Relaxed structures: Im-3m Fe(111) on Fm-3m Cs2ZrCl6(111)

3 cells of Fe(111) on 1 of Cs2ZrCl6(111), with [11-2] along [10-1]; the film is strained by +4.3% and +4.3% in the plane and −4.8% along its normal. The learned potential PET-MAD placed the film on the substrate, for up to three pairs of terminations. DFT then relaxed up to 6 Å on each side of the interface, with the rest of the substrate held and the rest of the film rigid, and the same atoms of each slab alone.

The interface (Cl24Cs8Fe42Zr4), relaxed in r2SCAN+rVV10:
78
Lattice="7.2954 0 0 -3.6477 6.318 0 0 0 48" pbc="T T F"
Cl 1.757 1.02 7.3
Cl 5.531 1.021 7.302
Cl 3.645 4.29 7.296
Cs 0.005 4.214 7.35
Zr -0.002 0.004 8.692
Cl -0.002 2.005 10.159
Cl -1.916 5.317 10.154
Cl 1.91 5.316 10.154
Cs 3.65 2.111 10.259
Cs 0 0 13.242
Cl 3.648 0.086 13.302
Cl 1.898 3.116 13.302
Cl 5.397 3.116 13.302
Zr 3.648 2.106 14.731
Cl 1.898 1.096 16.16
Cl 5.397 1.096 16.16
Cl 3.648 4.127 16.16
Cs 0 4.212 16.22
Cs 3.648 2.106 19.198
Cl 0 2.192 19.259
Cl -1.75 5.222 19.259
Cl 1.75 5.222 19.259
Zr 0 4.212 20.688
Cl -1.75 3.202 22.116
Cl 1.75 3.202 22.116
Cl 0 6.232 22.116
Cs 0 0 22.177
Cs -0.011 4.202 25.134
Cl 5.529 0.914 25.229
Cl 1.693 1.074 25.255
Cl 3.706 4.266 25.254
Zr 3.656 6.277 26.697
Cs 3.675 2.056 27.822
Cl -0.139 2.01 28.207
Cl 1.96 5.119 28.204
Cl -1.766 5.392 28.179
Fe -1.039 1.95 30.495
Fe 2.428 4.332 30.49
Fe -1.38 6.12 30.488
Fe 1.294 2.07 31.265
Fe 4.867 4.042 31.273
Fe 1.14 6.278 31.267
Fe 3.65 2.025 31.917
Fe 0.002 4.132 31.909
Fe 3.65 6.237 31.863
Fe 6.073 2.02 32.785
Fe 2.439 4.125 32.782
Fe -1.214 6.243 32.782
Fe 1.213 2.022 33.627
Fe 4.865 4.133 33.631
Fe 1.219 6.231 33.629
Fe 3.648 2.021 34.397
Fe -0.001 4.128 34.393
Fe 3.648 6.234 34.382
Fe 6.077 2.02 35.204
Fe 2.432 4.125 35.203
Fe -1.216 6.234 35.203
Fe 1.214 2.019 36.035
Fe 4.862 4.125 36.035
Fe 1.214 6.231 36.035
Fe 3.646 2.019 36.82
Fe -0.002 4.125 36.82
Fe 3.646 6.231 36.82
Fe 6.078 2.019 37.605
Fe 2.43 4.125 37.605
Fe -1.218 6.231 37.605
Fe 1.214 2.019 38.39
Fe 4.862 4.125 38.39
Fe 1.214 6.231 38.39
Fe 3.646 2.019 39.175
Fe -0.002 4.125 39.175
Fe 3.646 6.231 39.175
Fe 6.078 2.019 39.96
Fe 2.43 4.125 39.96
Fe -1.218 6.231 39.96
Fe 1.214 2.019 40.745
Fe 4.862 4.125 40.745
Fe 1.214 6.231 40.745

The strained slab of Im-3m Fe(111) alone (Fe42), relaxed in r2SCAN+rVV10:
42
Lattice="7.2954 0 0 -3.6477 6.318 0 0 0 24" pbc="T T F"
Fe 6.054 2.01 6.884
Fe 2.406 4.116 6.884
Fe -1.241 6.222 6.884
Fe 1.215 2.013 7.626
Fe 4.862 4.119 7.626
Fe 1.215 6.224 7.626
Fe 3.651 2.015 8.224
Fe 0.003 4.121 8.224
Fe 3.651 6.227 8.224
Fe 6.08 2.015 9.152
Fe 2.432 4.121 9.152
Fe -1.216 6.227 9.152
Fe 1.217 2.015 9.98
Fe 4.864 4.121 9.98
Fe 1.217 6.227 9.98
Fe 3.644 2.016 10.742
Fe -0.004 4.122 10.742
Fe 3.644 6.228 10.742
Fe 6.072 2.016 11.565
Fe 2.424 4.122 11.565
Fe -1.224 6.228 11.565
Fe 1.21 2.016 12.393
Fe 4.857 4.122 12.393
Fe 1.21 6.228 12.393
Fe 3.641 2.016 13.178
Fe -0.006 4.122 13.178
Fe 3.641 6.228 13.178
Fe 6.073 2.016 13.962
Fe 2.426 4.122 13.962
Fe -1.222 6.228 13.962
Fe 1.21 2.016 14.747
Fe 4.857 4.122 14.747
Fe 1.21 6.228 14.747
Fe 3.641 2.016 15.532
Fe -0.006 4.122 15.532
Fe 3.641 6.228 15.532
Fe 6.073 2.016 16.317
Fe 2.426 4.122 16.317
Fe -1.222 6.228 16.317
Fe 1.21 2.016 17.102
Fe 4.857 4.122 17.102
Fe 1.21 6.228 17.102
